Relaxed structures from a DFT study of the aqueous cleavage of the Si-H bond of Si(GeH3)2(OH)-H (a cluster model of SiGe) by HF2⁻; 3 further explicit waters

They can include metastable forms and fragments. Learned potentials proposed many of the starting structures.

The reactants' complex (2 F, 2 Ge, 15 H, 4 O and 1 Si atoms, charge -1, singlet), relaxed in B3LYP-D4 in a continuum of water:
24
pbc="F F F"
O -0.283 1.76 -0.707
Si 1.147 1.694 0.14
Ge 0.91 0.511 2.212
Ge 2.9 0.694 -1.152
H 1.505 3.106 0.441
F -2.029 -2.626 0.77
F -3.203 -0.973 -0.309
O -2.724 1.48 0.776
O -1.104 -0.427 -1.946
O 0.307 -2.433 -0.623
H -0.467 -2.571 -0.034
H 0.54 -0.968 1.976
H -0.177 1.131 3.117
H 2.245 0.539 2.991
H 2.68 -0.823 -1.323
H 4.258 0.893 -0.442
H 3.003 1.32 -2.56
H -2.6 -1.852 0.276
H -1.887 1.705 0.321
H -2.944 0.591 0.421
H -0.514 -1.136 -1.596
H -1.948 -0.588 -1.464
H 0.954 -1.962 -0.075
H -0.568 0.937 -1.209

The products' complex (2 F, 2 Ge, 15 H, 4 O and 1 Si atoms, charge -1, singlet), relaxed in B3LYP-D4 in a continuum of water:
24
pbc="F F F"
O -0.603 0.063 -1.839
Si 0.906 -0.508 -1.637
Ge 1.162 -2.491 -2.95
Ge 1.543 -0.736 0.666
H -1.922 -2.135 -0.351
F 1.961 0.59 -2.267
F -1.583 1.584 -0.151
O 0.122 3.313 0.791
O -0.366 2.23 3.359
O -1.921 0.25 2.068
H -1.012 0.702 -1.149
H 0.312 -3.634 -2.359
H 2.635 -2.947 -2.966
H 0.711 -2.252 -4.407
H 0.552 -1.652 1.412
H 2.943 -1.38 0.758
H 1.59 0.625 1.385
H -0.539 2.688 0.383
H -0.246 4.198 0.652
H -0.129 2.704 2.531
H -0.915 1.484 3.03
H -2.003 -2.862 -0.14
H -1.388 -0.555 1.984
H -1.811 0.72 1.196

An intermediate (2 F, 2 Ge, 15 H, 4 O and 1 Si atoms, charge -1, singlet), relaxed in B3LYP-D4 in a continuum of water:
24
pbc="F F F"
O -0.741 0.661 0.143
Si -0.127 0.851 -1.632
Ge 1.451 2.564 -1.043
Ge 0.617 -1.434 -1.675
H -1.533 1.188 -1.977
F 0.332 1.062 -3.344
F -2.091 2.43 0.986
O -2.203 -1.57 0.705
O 1.113 -0.004 2.086
O -0.284 -2.332 2.519
H -0.035 0.477 0.811
H 2.872 2.233 -1.568
H 1.089 3.931 -1.681
H 1.597 2.822 0.478
H 1.317 -1.872 -0.364
H 1.611 -1.736 -2.825
H -0.563 -2.425 -1.863
H -1.485 1.649 0.615
H -2.133 -2.141 -0.076
H -1.728 -0.738 0.446
H 1.954 -0.233 1.662
H 0.69 -0.872 2.3
H -0.69 -2.384 3.397
H -1.03 -2.13 1.9
